Relaxed structures from a DFT study of an adlayer of Al(CH3) on Al-terminated RuAl(100)

They can include metastable forms and reference structures, such as a clean host or a free molecule. Learned potentials proposed many of the starting structures, and made any amorphous part.

A slab (Al49CH3Ru36), relaxed in rev-vdW-DF2 with the first 48 atoms held:
89
Lattice="10.7907 0 0 -4.1503 9.9606 0 0 0 27.5" pbc="T T F"
Al 0 0 6
Al 4.15 0.83 6
Al 8.3 1.66 6
Al 1.66 2.49 6
Al 5.81 3.32 6
Al -0.83 4.15 6
Al 3.32 4.98 6
Al 7.471 5.81 6
Al 0.83 6.64 6
Al 4.98 7.471 6
Al -1.66 8.3 6
Al 2.49 9.131 6
Ru 2.075 0.415 7.496
Ru 6.225 1.245 7.496
Ru -0.415 2.075 7.496
Ru 3.735 2.905 7.496
Ru 7.886 3.735 7.496
Ru 1.245 4.565 7.496
Ru 5.395 5.395 7.496
Ru -1.245 6.225 7.496
Ru 2.905 7.056 7.496
Ru 7.055 7.886 7.496
Ru 0.415 8.716 7.496
Ru 4.565 9.546 7.496
Al 0 0 8.993
Al 4.15 0.83 8.993
Al 8.3 1.66 8.993
Al 1.66 2.49 8.993
Al 5.81 3.32 8.993
Al -0.83 4.15 8.993
Al 3.32 4.98 8.993
Al 7.471 5.81 8.993
Al 0.83 6.64 8.993
Al 4.98 7.471 8.993
Al -1.66 8.3 8.993
Al 2.49 9.131 8.993
Ru 2.075 0.415 10.489
Ru 6.225 1.245 10.489
Ru -0.415 2.075 10.489
Ru 3.735 2.905 10.489
Ru 7.886 3.735 10.489
Ru 1.245 4.565 10.489
Ru 5.395 5.395 10.489
Ru -1.245 6.225 10.489
Ru 2.905 7.056 10.489
Ru 7.055 7.886 10.489
Ru 0.415 8.716 10.489
Ru 4.565 9.546 10.489
Al 0 0.015 11.967
Al 4.145 0.838 11.963
Al 8.303 1.67 11.974
Al 1.659 2.488 11.978
Al 5.822 3.324 11.973
Al -0.827 4.141 11.982
Al 3.313 4.979 11.972
Al 7.472 5.807 11.98
Al 0.827 6.633 11.978
Al 4.978 7.467 11.966
Al -1.66 8.29 11.971
Al 2.493 9.129 11.964
Ru 2.08 0.396 13.548
Ru 6.223 1.244 13.525
Ru 3.745 2.907 13.531
Ru 1.234 4.571 13.542
Ru 5.396 5.399 13.53
Ru -1.243 6.195 13.508
Ru 2.897 7.055 13.534
Ru 7.061 7.892 13.498
Ru 0.408 8.716 13.492
Ru 4.562 9.543 13.523
Ru -0.415 2.087 13.555
Ru 7.902 3.754 13.55
Al 4.156 0.822 14.791
Al 8.295 1.66 14.784
Al 1.672 2.489 14.783
Al 5.827 3.329 14.793
Al 3.31 4.983 14.794
Al 4.992 7.473 14.785
Al -1.652 8.276 14.843
Al 2.475 9.125 14.784
Al 6.634 9.958 14.79
Al -0.816 4.139 14.944
Al 7.449 5.846 14.884
Al 0.815 6.671 14.865
Al -1.295 6.209 16.62
H -0.553 3.182 16.864
C -0.799 4.205 17.231
H -1.675 4.044 17.88
H 0.068 4.47 17.858

A slab (Al49CH3Ru36), relaxed in rev-vdW-DF2 with the first 48 atoms held:
89
Lattice="10.7907 0 0 -4.1503 9.9606 0 0 0 27.5" pbc="T T F"
Al 0 0 6
Al 4.15 0.83 6
Al 8.3 1.66 6
Al 1.66 2.49 6
Al 5.81 3.32 6
Al -0.83 4.15 6
Al 3.32 4.98 6
Al 7.471 5.81 6
Al 0.83 6.64 6
Al 4.98 7.471 6
Al -1.66 8.3 6
Al 2.49 9.131 6
Ru 2.075 0.415 7.496
Ru 6.225 1.245 7.496
Ru -0.415 2.075 7.496
Ru 3.735 2.905 7.496
Ru 7.886 3.735 7.496
Ru 1.245 4.565 7.496
Ru 5.395 5.395 7.496
Ru -1.245 6.225 7.496
Ru 2.905 7.056 7.496
Ru 7.055 7.886 7.496
Ru 0.415 8.716 7.496
Ru 4.565 9.546 7.496
Al 0 0 8.993
Al 4.15 0.83 8.993
Al 8.3 1.66 8.993
Al 1.66 2.49 8.993
Al 5.81 3.32 8.993
Al -0.83 4.15 8.993
Al 3.32 4.98 8.993
Al 7.471 5.81 8.993
Al 0.83 6.64 8.993
Al 4.98 7.471 8.993
Al -1.66 8.3 8.993
Al 2.49 9.131 8.993
Ru 2.075 0.415 10.489
Ru 6.225 1.245 10.489
Ru -0.415 2.075 10.489
Ru 3.735 2.905 10.489
Ru 7.886 3.735 10.489
Ru 1.245 4.565 10.489
Ru 5.395 5.395 10.489
Ru -1.245 6.225 10.489
Ru 2.905 7.056 10.489
Ru 7.055 7.886 10.489
Ru 0.415 8.716 10.489
Ru 4.565 9.546 10.489
Al 0.009 0.004 11.971
Al 4.161 0.831 11.981
Al 8.286 1.655 11.967
Al 1.664 2.49 11.98
Al 5.803 3.314 11.974
Al -0.828 4.154 11.966
Al 3.32 4.97 11.973
Al 7.473 5.809 11.964
Al 0.829 6.647 11.973
Al 4.971 7.473 11.964
Al -1.654 8.305 11.979
Al 2.491 9.132 11.979
Ru 2.104 0.423 13.506
Ru -0.42 2.068 13.497
Ru 3.724 2.884 13.548
Ru 7.886 3.739 13.524
Ru 1.242 4.561 13.532
Ru 5.395 5.399 13.524
Ru -1.247 6.233 13.532
Ru 2.907 7.047 13.533
Ru 7.053 7.894 13.494
Ru 0.404 8.725 13.544
Ru 4.584 9.549 13.548
Ru 6.214 1.241 13.553
Al 0.026 0.005 14.841
Al 8.299 1.666 14.79
Al 5.807 3.326 14.783
Al -0.828 4.14 14.786
Al 3.32 4.961 14.793
Al 7.469 5.828 14.783
Al 0.823 6.648 14.795
Al 4.992 7.469 14.791
Al 2.495 9.121 14.784
Al 4.165 0.827 14.944
Al 1.621 2.487 14.881
Al -1.694 8.298 14.874
Al 2.081 0.433 16.622
H 5.144 1.019 16.86
C 4.113 0.809 17.229
H 3.89 1.674 17.875
H 0.087 9.873 17.856

A slab (Al49CH3Ru36), relaxed in rev-vdW-DF2 with the first 48 atoms held:
89
Lattice="10.7907 0 0 -4.1503 9.9606 0 0 0 27.5" pbc="T T F"
Al 0 0 6
Al 4.15 0.83 6
Al 8.3 1.66 6
Al 1.66 2.49 6
Al 5.81 3.32 6
Al -0.83 4.15 6
Al 3.32 4.98 6
Al 7.471 5.81 6
Al 0.83 6.64 6
Al 4.98 7.471 6
Al -1.66 8.3 6
Al 2.49 9.131 6
Ru 2.075 0.415 7.496
Ru 6.225 1.245 7.496
Ru -0.415 2.075 7.496
Ru 3.735 2.905 7.496
Ru 7.886 3.735 7.496
Ru 1.245 4.565 7.496
Ru 5.395 5.395 7.496
Ru -1.245 6.225 7.496
Ru 2.905 7.056 7.496
Ru 7.055 7.886 7.496
Ru 0.415 8.716 7.496
Ru 4.565 9.546 7.496
Al 0 0 8.993
Al 4.15 0.83 8.993
Al 8.3 1.66 8.993
Al 1.66 2.49 8.993
Al 5.81 3.32 8.993
Al -0.83 4.15 8.993
Al 3.32 4.98 8.993
Al 7.471 5.81 8.993
Al 0.83 6.64 8.993
Al 4.98 7.471 8.993
Al -1.66 8.3 8.993
Al 2.49 9.131 8.993
Ru 2.075 0.415 10.489
Ru 6.225 1.245 10.489
Ru -0.415 2.075 10.489
Ru 3.735 2.905 10.489
Ru 7.886 3.735 10.489
Ru 1.245 4.565 10.489
Ru 5.395 5.395 10.489
Ru -1.245 6.225 10.489
Ru 2.905 7.056 10.489
Ru 7.055 7.886 10.489
Ru 0.415 8.716 10.489
Ru 4.565 9.546 10.489
Al 0 0.016 11.967
Al 4.144 0.838 11.963
Al 8.303 1.669 11.974
Al 1.659 2.488 11.978
Al 5.82 3.324 11.972
Al -0.827 4.141 11.982
Al 3.313 4.978 11.973
Al 7.473 5.807 11.979
Al 0.828 6.633 11.979
Al 4.978 7.467 11.965
Al -1.66 8.29 11.971
Al 2.492 9.129 11.964
Ru 2.079 0.395 13.549
Ru 6.222 1.244 13.524
Ru 3.744 2.907 13.533
Ru 7.901 3.752 13.548
Ru 1.232 4.571 13.544
Ru 5.398 5.399 13.531
Ru -1.241 6.196 13.509
Ru 2.899 7.055 13.531
Ru 7.06 7.893 13.496
Ru 0.406 8.715 13.493
Ru 4.562 9.543 13.524
Ru -0.415 2.088 13.555
Al 4.156 0.82 14.791
Al 8.294 1.66 14.783
Al 1.671 2.489 14.784
Al 5.828 3.328 14.793
Al 3.31 4.983 14.794
Al 4.992 7.472 14.786
Al -1.655 8.275 14.844
Al 2.473 9.125 14.782
Al 6.634 9.959 14.79
Al -0.823 4.139 14.944
Al 7.456 5.847 14.875
Al 0.824 6.673 14.871
Al -1.254 6.219 16.62
H -0.611 3.169 16.861
C -0.831 4.197 17.231
H 9.069 4.058 17.866
H 0.034 4.432 17.87

A slab (Al49CH3Ru36), relaxed in rev-vdW-DF2 with the first 48 atoms held:
89
Lattice="10.7907 0 0 -4.1503 9.9606 0 0 0 27.5" pbc="T T F"
Al 0 0 6
Al 4.15 0.83 6
Al 8.3 1.66 6
Al 1.66 2.49 6
Al 5.81 3.32 6
Al -0.83 4.15 6
Al 3.32 4.98 6
Al 7.471 5.81 6
Al 0.83 6.64 6
Al 4.98 7.471 6
Al -1.66 8.3 6
Al 2.49 9.131 6
Ru 2.075 0.415 7.496
Ru 6.225 1.245 7.496
Ru -0.415 2.075 7.496
Ru 3.735 2.905 7.496
Ru 7.886 3.735 7.496
Ru 1.245 4.565 7.496
Ru 5.395 5.395 7.496
Ru -1.245 6.225 7.496
Ru 2.905 7.056 7.496
Ru 7.055 7.886 7.496
Ru 0.415 8.716 7.496
Ru 4.565 9.546 7.496
Al 0 0 8.993
Al 4.15 0.83 8.993
Al 8.3 1.66 8.993
Al 1.66 2.49 8.993
Al 5.81 3.32 8.993
Al -0.83 4.15 8.993
Al 3.32 4.98 8.993
Al 7.471 5.81 8.993
Al 0.83 6.64 8.993
Al 4.98 7.471 8.993
Al -1.66 8.3 8.993
Al 2.49 9.131 8.993
Ru 2.075 0.415 10.489
Ru 6.225 1.245 10.489
Ru -0.415 2.075 10.489
Ru 3.735 2.905 10.489
Ru 7.886 3.735 10.489
Ru 1.245 4.565 10.489
Ru 5.395 5.395 10.489
Ru -1.245 6.225 10.489
Ru 2.905 7.056 10.489
Ru 7.055 7.886 10.489
Ru 0.415 8.716 10.489
Ru 4.565 9.546 10.489
Al 4.147 0.83 11.976
Al 8.296 1.66 11.979
Al 1.668 2.486 11.966
Al 5.809 3.322 11.973
Al -0.836 4.155 11.966
Al 3.324 4.975 11.966
Al 7.471 5.809 11.974
Al 0.824 6.642 11.967
Al 4.983 7.47 11.965
Al -1.656 8.301 11.972
Al 2.488 9.133 11.965
Al -4.149 9.957 11.979
Ru 2.06 0.41 13.55
Ru 6.237 1.247 13.532
Ru -0.422 2.062 13.483
Ru 3.733 2.903 13.548
Ru 7.886 3.724 13.542
Ru 1.244 4.563 13.518
Ru 5.395 5.404 13.535
Ru -1.246 6.223 13.548
Ru 2.902 7.05 13.509
Ru 7.054 7.898 13.525
Ru 0.423 8.718 13.537
Ru 4.562 9.544 13.499
Al 4.149 0.826 14.793
Al 1.629 2.488 14.786
Al 5.812 3.327 14.797
Al -0.821 4.12 14.783
Al 3.314 4.989 14.794
Al 7.466 5.81 14.792
Al 0.84 6.638 14.793
Al 4.975 7.485 14.791
Al -1.655 8.303 14.798
Al 2.506 9.125 14.79
Al 0.003 0.026 14.938
Al 8.328 1.682 14.928
Al 4.724 9.793 16.712
H 2.637 8.496 17.744
H 4.085 7.47 17.824
C 3.727 8.508 17.907
H 3.899 8.838 18.945

A slab (Al49CH3Ru36), relaxed in rev-vdW-DF2 with the first 48 atoms held:
89
Lattice="10.7907 0 0 -4.1503 9.9606 0 0 0 27.5" pbc="T T F"
Al 0 0 6
Al 4.15 0.83 6
Al 8.3 1.66 6
Al 1.66 2.49 6
Al 5.81 3.32 6
Al -0.83 4.15 6
Al 3.32 4.98 6
Al 7.471 5.81 6
Al 0.83 6.64 6
Al 4.98 7.471 6
Al -1.66 8.3 6
Al 2.49 9.131 6
Ru 2.075 0.415 7.496
Ru 6.225 1.245 7.496
Ru -0.415 2.075 7.496
Ru 3.735 2.905 7.496
Ru 7.886 3.735 7.496
Ru 1.245 4.565 7.496
Ru 5.395 5.395 7.496
Ru -1.245 6.225 7.496
Ru 2.905 7.056 7.496
Ru 7.055 7.886 7.496
Ru 0.415 8.716 7.496
Ru 4.565 9.546 7.496
Al 0 0 8.993
Al 4.15 0.83 8.993
Al 8.3 1.66 8.993
Al 1.66 2.49 8.993
Al 5.81 3.32 8.993
Al -0.83 4.15 8.993
Al 3.32 4.98 8.993
Al 7.471 5.81 8.993
Al 0.83 6.64 8.993
Al 4.98 7.471 8.993
Al -1.66 8.3 8.993
Al 2.49 9.131 8.993
Ru 2.075 0.415 10.489
Ru 6.225 1.245 10.489
Ru -0.415 2.075 10.489
Ru 3.735 2.905 10.489
Ru 7.886 3.735 10.489
Ru 1.245 4.565 10.489
Ru 5.395 5.395 10.489
Ru -1.245 6.225 10.489
Ru 2.905 7.056 10.489
Ru 7.055 7.886 10.489
Ru 0.415 8.716 10.489
Ru 4.565 9.546 10.489
Al 0 0.004 11.967
Al 4.149 0.83 11.971
Al 8.3 1.67 11.969
Al 1.662 2.485 11.972
Al 5.81 3.321 11.972
Al -0.831 4.142 11.965
Al 3.326 4.98 11.972
Al 7.467 5.81 11.98
Al 0.838 6.644 11.965
Al 4.976 7.469 11.968
Al -1.661 8.304 11.98
Al 2.482 9.127 11.969
Ru 2.075 0.399 13.529
Ru 6.225 1.246 13.525
Ru -0.416 2.076 13.546
Ru 3.735 2.905 13.549
Ru 7.885 3.749 13.548
Ru 1.249 4.562 13.522
Ru 5.41 5.402 13.528
Ru -1.252 6.23 13.479
Ru 2.904 7.056 13.546
Ru 7.052 7.888 13.502
Ru 0.403 8.711 13.546
Ru 4.554 9.553 13.506
Al 4.152 0.824 14.795
Al 8.298 1.658 14.794
Al 1.656 2.482 14.793
Al 5.816 3.32 14.795
Al -0.829 4.181 14.786
Al 3.326 4.987 14.792
Al 0.802 6.628 14.785
Al 4.99 7.482 14.79
Al 2.491 9.134 14.794
Al 6.632 9.947 14.789
Al 7.504 5.805 14.934
Al -1.641 8.271 14.932
Al 7.305 7.72 16.716
H 4.926 8.276 17.77
H 5.937 9.738 17.779
C 5.957 8.643 17.901
H 6.252 8.434 18.943

A slab (Al50C2H6Ru36), relaxed in rev-vdW-DF2 with the first 48 atoms held:
94
Lattice="10.7907 0 0 -4.1503 9.9606 0 0 0 27.5" pbc="T T F"
Al 0 0 6
Al 4.15 0.83 6
Al 8.3 1.66 6
Al 1.66 2.49 6
Al 5.81 3.32 6
Al -0.83 4.15 6
Al 3.32 4.98 6
Al 7.471 5.81 6
Al 0.83 6.64 6
Al 4.98 7.471 6
Al -1.66 8.3 6
Al 2.49 9.131 6
Ru 2.075 0.415 7.496
Ru 6.225 1.245 7.496
Ru -0.415 2.075 7.496
Ru 3.735 2.905 7.496
Ru 7.886 3.735 7.496
Ru 1.245 4.565 7.496
Ru 5.395 5.395 7.496
Ru -1.245 6.225 7.496
Ru 2.905 7.056 7.496
Ru 7.055 7.886 7.496
Ru 0.415 8.716 7.496
Ru 4.565 9.546 7.496
Al 0 0 8.993
Al 4.15 0.83 8.993
Al 8.3 1.66 8.993
Al 1.66 2.49 8.993
Al 5.81 3.32 8.993
Al -0.83 4.15 8.993
Al 3.32 4.98 8.993
Al 7.471 5.81 8.993
Al 0.83 6.64 8.993
Al 4.98 7.471 8.993
Al -1.66 8.3 8.993
Al 2.49 9.131 8.993
Ru 2.075 0.415 10.489
Ru 6.225 1.245 10.489
Ru -0.415 2.075 10.489
Ru 3.735 2.905 10.489
Ru 7.886 3.735 10.489
Ru 1.245 4.565 10.489
Ru 5.395 5.395 10.489
Ru -1.245 6.225 10.489
Ru 2.905 7.056 10.489
Ru 7.055 7.886 10.489
Ru 0.415 8.716 10.489
Ru 4.565 9.546 10.489
Al 0.017 0.026 12.015
Al 4.122 0.825 11.973
Al 8.329 1.666 11.973
Al 1.643 2.465 12.015
Al 5.815 3.32 11.953
Al -0.824 4.122 11.973
Al 3.323 4.985 11.953
Al 7.472 5.806 11.953
Al 0.828 6.645 11.953
Al 4.977 7.466 11.953
Al -1.666 8.329 11.973
Al 2.485 9.131 11.953
Ru 6.225 1.245 13.504
Ru 3.745 2.919 13.493
Ru 7.883 3.737 13.511
Ru 1.254 4.579 13.493
Ru 5.399 5.393 13.508
Ru -1.245 6.225 13.504
Ru 2.902 7.058 13.508
Ru 7.046 7.872 13.493
Ru 0.417 8.714 13.511
Ru 4.556 9.532 13.493
Ru 2.059 0.426 13.681
Ru -0.399 2.064 13.68
Al 4.191 0.852 14.775
Al 8.26 1.638 14.776
Al 5.813 3.327 14.778
Al -0.826 4.196 14.776
Al 3.328 4.992 14.774
Al 7.465 5.806 14.778
Al 0.835 6.645 14.778
Al 4.972 7.458 14.774
Al -1.665 8.255 14.776
Al 2.488 9.124 14.778
Al 1.754 2.631 14.96
Al 6.547 9.82 14.96
Al 1.876 0.549 16.565
Al -0.216 1.941 16.565
H 4.118 0.081 17.861
H 8.335 2.41 17.864
H -1.403 3.838 17.939
H -1.086 8.616 17.941
C 9.384 2.736 17.961
C -1.081 9.718 17.961
H 2.714 0.075 18.954
H 9.74 2.421 18.954

A slab (Al50C2H6Ru36), relaxed in rev-vdW-DF2 with the first 48 atoms held:
94
Lattice="10.7907 0 0 -4.1503 9.9606 0 0 0 27.5" pbc="T T F"
Al 0 0 6
Al 4.15 0.83 6
Al 8.3 1.66 6
Al 1.66 2.49 6
Al 5.81 3.32 6
Al -0.83 4.15 6
Al 3.32 4.98 6
Al 7.471 5.81 6
Al 0.83 6.64 6
Al 4.98 7.471 6
Al -1.66 8.3 6
Al 2.49 9.131 6
Ru 2.075 0.415 7.496
Ru 6.225 1.245 7.496
Ru -0.415 2.075 7.496
Ru 3.735 2.905 7.496
Ru 7.886 3.735 7.496
Ru 1.245 4.565 7.496
Ru 5.395 5.395 7.496
Ru -1.245 6.225 7.496
Ru 2.905 7.056 7.496
Ru 7.055 7.886 7.496
Ru 0.415 8.716 7.496
Ru 4.565 9.546 7.496
Al 0 0 8.993
Al 4.15 0.83 8.993
Al 8.3 1.66 8.993
Al 1.66 2.49 8.993
Al 5.81 3.32 8.993
Al -0.83 4.15 8.993
Al 3.32 4.98 8.993
Al 7.471 5.81 8.993
Al 0.83 6.64 8.993
Al 4.98 7.471 8.993
Al -1.66 8.3 8.993
Al 2.49 9.131 8.993
Ru 2.075 0.415 10.489
Ru 6.225 1.245 10.489
Ru -0.415 2.075 10.489
Ru 3.735 2.905 10.489
Ru 7.886 3.735 10.489
Ru 1.245 4.565 10.489
Ru 5.395 5.395 10.489
Ru -1.245 6.225 10.489
Ru 2.905 7.056 10.489
Ru 7.055 7.886 10.489
Ru 0.415 8.716 10.489
Ru 4.565 9.546 10.489
Al 10.762 0.019 12.015
Al 4.15 0.83 11.953
Al 8.329 1.641 12.015
Al 1.632 2.486 11.976
Al 5.806 3.323 11.952
Al -0.824 4.123 11.976
Al 3.319 4.981 11.958
Al 7.471 5.81 11.953
Al 0.831 6.64 11.958
Al 4.974 7.498 11.976
Al -1.656 8.298 11.952
Al 2.518 9.135 11.976
Ru 2.085 0.406 13.488
Ru 6.216 1.254 13.488
Ru 3.736 2.909 13.512
Ru 7.874 3.741 13.488
Ru 1.246 4.567 13.505
Ru 5.392 5.393 13.512
Ru -1.242 6.228 13.512
Ru 2.904 7.054 13.505
Ru 7.067 7.88 13.488
Ru 0.414 8.711 13.512
Ru -0.426 2.059 13.684
Ru 4.576 9.562 13.684
Al 4.15 0.83 14.767
Al 1.708 2.487 14.779
Al 5.806 3.323 14.775
Al -0.851 4.194 14.779
Al 3.307 4.989 14.786
Al 7.471 5.81 14.767
Al 0.844 6.631 14.786
Al 5.002 7.427 14.779
Al -1.656 8.298 14.774
Al 2.442 9.133 14.779
Al 8.162 1.752 14.964
Al -4.012 9.869 14.964
Al -0.548 1.876 16.572
Al 4.699 9.745 16.572
H 1.339 3.167 17.873
H -0.173 4.093 17.928
H 4.248 7.506 17.877
H 2.801 8.533 17.925
C 0.245 3.074 17.963
C 3.903 8.549 17.963
H 0.025 2.657 18.958
H 4.197 8.917 18.958

A slab (Al50C2H6Ru36), relaxed in rev-vdW-DF2 with the first 48 atoms held:
94
Lattice="10.7907 0 0 -4.1503 9.9606 0 0 0 27.5" pbc="T T F"
Al 0 0 6
Al 4.15 0.83 6
Al 8.3 1.66 6
Al 1.66 2.49 6
Al 5.81 3.32 6
Al -0.83 4.15 6
Al 3.32 4.98 6
Al 7.471 5.81 6
Al 0.83 6.64 6
Al 4.98 7.471 6
Al -1.66 8.3 6
Al 2.49 9.131 6
Ru 2.075 0.415 7.496
Ru 6.225 1.245 7.496
Ru -0.415 2.075 7.496
Ru 3.735 2.905 7.496
Ru 7.886 3.735 7.496
Ru 1.245 4.565 7.496
Ru 5.395 5.395 7.496
Ru -1.245 6.225 7.496
Ru 2.905 7.056 7.496
Ru 7.055 7.886 7.496
Ru 0.415 8.716 7.496
Ru 4.565 9.546 7.496
Al 0 0 8.993
Al 4.15 0.83 8.993
Al 8.3 1.66 8.993
Al 1.66 2.49 8.993
Al 5.81 3.32 8.993
Al -0.83 4.15 8.993
Al 3.32 4.98 8.993
Al 7.471 5.81 8.993
Al 0.83 6.64 8.993
Al 4.98 7.471 8.993
Al -1.66 8.3 8.993
Al 2.49 9.131 8.993
Ru 2.075 0.415 10.489
Ru 6.225 1.245 10.489
Ru -0.415 2.075 10.489
Ru 3.735 2.905 10.489
Ru 7.886 3.735 10.489
Ru 1.245 4.565 10.489
Ru 5.395 5.395 10.489
Ru -1.245 6.225 10.489
Ru 2.905 7.056 10.489
Ru 7.055 7.886 10.489
Ru 0.415 8.716 10.489
Ru 4.565 9.546 10.489
Al 10.762 0.019 12.015
Al 4.15 0.83 11.953
Al 8.329 1.641 12.015
Al 1.632 2.486 11.976
Al 5.806 3.323 11.952
Al -0.824 4.123 11.976
Al 3.319 4.981 11.958
Al 7.47 5.81 11.953
Al 0.831 6.64 11.958
Al 4.974 7.498 11.976
Al -1.656 8.298 11.951
Al 2.518 9.135 11.976
Ru 2.085 0.406 13.488
Ru 6.216 1.254 13.488
Ru 3.736 2.909 13.512
Ru 7.874 3.741 13.488
Ru 1.246 4.567 13.505
Ru 5.392 5.393 13.512
Ru -1.242 6.228 13.512
Ru 2.904 7.054 13.505
Ru 7.067 7.88 13.488
Ru 0.414 8.711 13.512
Ru -0.425 2.059 13.683
Ru 4.576 9.561 13.683
Al 4.15 0.83 14.767
Al 1.708 2.487 14.779
Al 5.806 3.323 14.774
Al -0.851 4.194 14.779
Al 3.307 4.989 14.786
Al 7.47 5.81 14.767
Al 0.844 6.631 14.786
Al 5.002 7.427 14.779
Al -1.655 8.297 14.775
Al 2.442 9.133 14.779
Al 8.162 1.752 14.964
Al -4.012 9.868 14.963
Al -0.549 1.876 16.572
Al 4.698 9.746 16.572
H 1.338 3.142 17.895
H -0.154 4.103 17.906
H 4.251 7.517 17.896
H 2.792 8.527 17.907
C 0.24 3.076 17.963
C 3.892 8.557 17.963
H -0.01 2.678 18.959
H 4.163 8.942 18.959

A slab (Al50C2H6Ru36), relaxed in rev-vdW-DF2 with the first 48 atoms held:
94
Lattice="10.7907 0 0 -4.1503 9.9606 0 0 0 27.5" pbc="T T F"
Al 0 0 6
Al 4.15 0.83 6
Al 8.3 1.66 6
Al 1.66 2.49 6
Al 5.81 3.32 6
Al -0.83 4.15 6
Al 3.32 4.98 6
Al 7.471 5.81 6
Al 0.83 6.64 6
Al 4.98 7.471 6
Al -1.66 8.3 6
Al 2.49 9.131 6
Ru 2.075 0.415 7.496
Ru 6.225 1.245 7.496
Ru -0.415 2.075 7.496
Ru 3.735 2.905 7.496
Ru 7.886 3.735 7.496
Ru 1.245 4.565 7.496
Ru 5.395 5.395 7.496
Ru -1.245 6.225 7.496
Ru 2.905 7.056 7.496
Ru 7.055 7.886 7.496
Ru 0.415 8.716 7.496
Ru 4.565 9.546 7.496
Al 0 0 8.993
Al 4.15 0.83 8.993
Al 8.3 1.66 8.993
Al 1.66 2.49 8.993
Al 5.81 3.32 8.993
Al -0.83 4.15 8.993
Al 3.32 4.98 8.993
Al 7.471 5.81 8.993
Al 0.83 6.64 8.993
Al 4.98 7.471 8.993
Al -1.66 8.3 8.993
Al 2.49 9.131 8.993
Ru 2.075 0.415 10.489
Ru 6.225 1.245 10.489
Ru -0.415 2.075 10.489
Ru 3.735 2.905 10.489
Ru 7.886 3.735 10.489
Ru 1.245 4.565 10.489
Ru 5.395 5.395 10.489
Ru -1.245 6.225 10.489
Ru 2.905 7.056 10.489
Ru 7.055 7.886 10.489
Ru 0.415 8.716 10.489
Ru 4.565 9.546 10.489
Al -0.001 0.001 11.959
Al 4.15 0.83 11.953
Al 8.301 1.659 11.958
Al 1.654 2.518 11.976
Al 5.814 3.317 11.952
Al -0.802 4.155 11.976
Al 3.291 5 12.015
Al 7.47 5.81 11.953
Al 0.859 6.621 12.015
Al 4.952 7.466 11.976
Al -1.664 8.303 11.952
Al 2.497 9.103 11.976
Ru 2.072 0.412 13.512
Ru 6.229 1.248 13.513
Ru -0.416 2.074 13.505
Ru 3.747 2.9 13.488
Ru 7.884 3.731 13.513
Ru 5.405 5.387 13.488
Ru -1.255 6.234 13.488
Ru 7.057 7.89 13.512
Ru 0.403 8.721 13.488
Ru 4.566 9.547 13.505
Ru 1.256 4.581 13.684
Ru 2.895 7.039 13.684
Al 10.777 0.009 14.786
Al 4.15 0.83 14.767
Al 8.314 1.651 14.786
Al 1.681 2.447 14.779
Al 5.815 3.317 14.775
Al -0.878 4.153 14.779
Al 7.47 5.81 14.767
Al 5.029 7.467 14.779
Al -1.665 8.303 14.775
Al 2.469 9.174 14.779
Al 3.458 4.888 14.964
Al 0.692 6.733 14.964
Al 1.377 4.766 16.572
Al 2.772 6.857 16.572
H 0.961 2.544 17.913
H -0.52 3.521 17.899
H 4.668 8.061 17.933
H 3.229 9.097 17.873
C 0.579 3.576 17.966
C 3.566 8.052 17.964
H 0.833 3.976 18.961
H 3.263 7.688 18.959

A slab (Al51C3H9Ru36), relaxed in rev-vdW-DF2 with the first 48 atoms held:
99
Lattice="10.7907 0 0 -4.1503 9.9606 0 0 0 27.5" pbc="T T F"
Al 0 0 6
Al 4.15 0.83 6
Al 8.3 1.66 6
Al 1.66 2.49 6
Al 5.81 3.32 6
Al -0.83 4.15 6
Al 3.32 4.98 6
Al 7.471 5.81 6
Al 0.83 6.64 6
Al 4.98 7.471 6
Al -1.66 8.3 6
Al 2.49 9.131 6
Ru 2.075 0.415 7.496
Ru 6.225 1.245 7.496
Ru -0.415 2.075 7.496
Ru 3.735 2.905 7.496
Ru 7.886 3.735 7.496
Ru 1.245 4.565 7.496
Ru 5.395 5.395 7.496
Ru -1.245 6.225 7.496
Ru 2.905 7.056 7.496
Ru 7.055 7.886 7.496
Ru 0.415 8.716 7.496
Ru 4.565 9.546 7.496
Al 0 0 8.993
Al 4.15 0.83 8.993
Al 8.3 1.66 8.993
Al 1.66 2.49 8.993
Al 5.81 3.32 8.993
Al -0.83 4.15 8.993
Al 3.32 4.98 8.993
Al 7.471 5.81 8.993
Al 0.83 6.64 8.993
Al 4.98 7.471 8.993
Al -1.66 8.3 8.993
Al 2.49 9.131 8.993
Ru 2.075 0.415 10.489
Ru 6.225 1.245 10.489
Ru -0.415 2.075 10.489
Ru 3.735 2.905 10.489
Ru 7.886 3.735 10.489
Ru 1.245 4.565 10.489
Ru 5.395 5.395 10.489
Ru -1.245 6.225 10.489
Ru 2.905 7.056 10.489
Ru 7.055 7.886 10.489
Ru 0.415 8.716 10.489
Ru 4.565 9.546 10.489
Al 7.435 5.805 11.942
Al 10.787 -0.001 11.961
Al 4.156 0.811 11.964
Al 8.309 1.651 11.959
Al 1.656 2.502 11.965
Al 5.814 3.33 11.954
Al -0.808 4.135 11.955
Al 3.304 5.013 12.007
Al 0.867 6.648 12.003
Al 4.955 7.467 11.993
Al -1.647 8.319 11.957
Al 2.487 9.101 12.011
Ru -1.286 6.213 13.408
Ru 2.08 0.414 13.505
Ru 6.233 1.257 13.491
Ru -0.407 2.08 13.508
Ru 3.743 2.907 13.474
Ru 7.888 3.727 13.498
Ru 5.399 5.401 13.53
Ru 7.056 7.887 13.51
Ru 4.576 9.542 13.525
Ru 1.249 4.556 13.617
Ru 0.412 8.721 13.626
Ru 2.914 7.058 13.666
Al 0.004 0.016 14.776
Al 4.157 0.884 14.779
Al 8.317 1.653 14.778
Al 1.684 2.447 14.796
Al 5.815 3.325 14.769
Al -0.874 4.162 14.77
Al 7.48 5.801 14.761
Al 0.682 6.604 14.806
Al -1.699 8.265 14.768
Al 3.403 4.907 14.91
Al 5.058 7.486 14.895
Al 2.544 9.237 14.907
Al 2.977 7.072 16.423
Al 1.464 4.968 16.682
Al 0.769 8.426 16.665
H 5.922 7.601 16.895
C 4.876 7.462 17.245
H 4.668 8.365 17.841
H 4.946 6.59 17.917
H -0.572 3.904 17.953
H -1.509 8.558 17.956
C 0.512 3.996 18.134
C -0.498 8.971 18.101
H 3.559 0.106 18.163
H 0.915 2.98 18.27
H 0.645 4.541 19.083
H -0.127 8.609 19.073
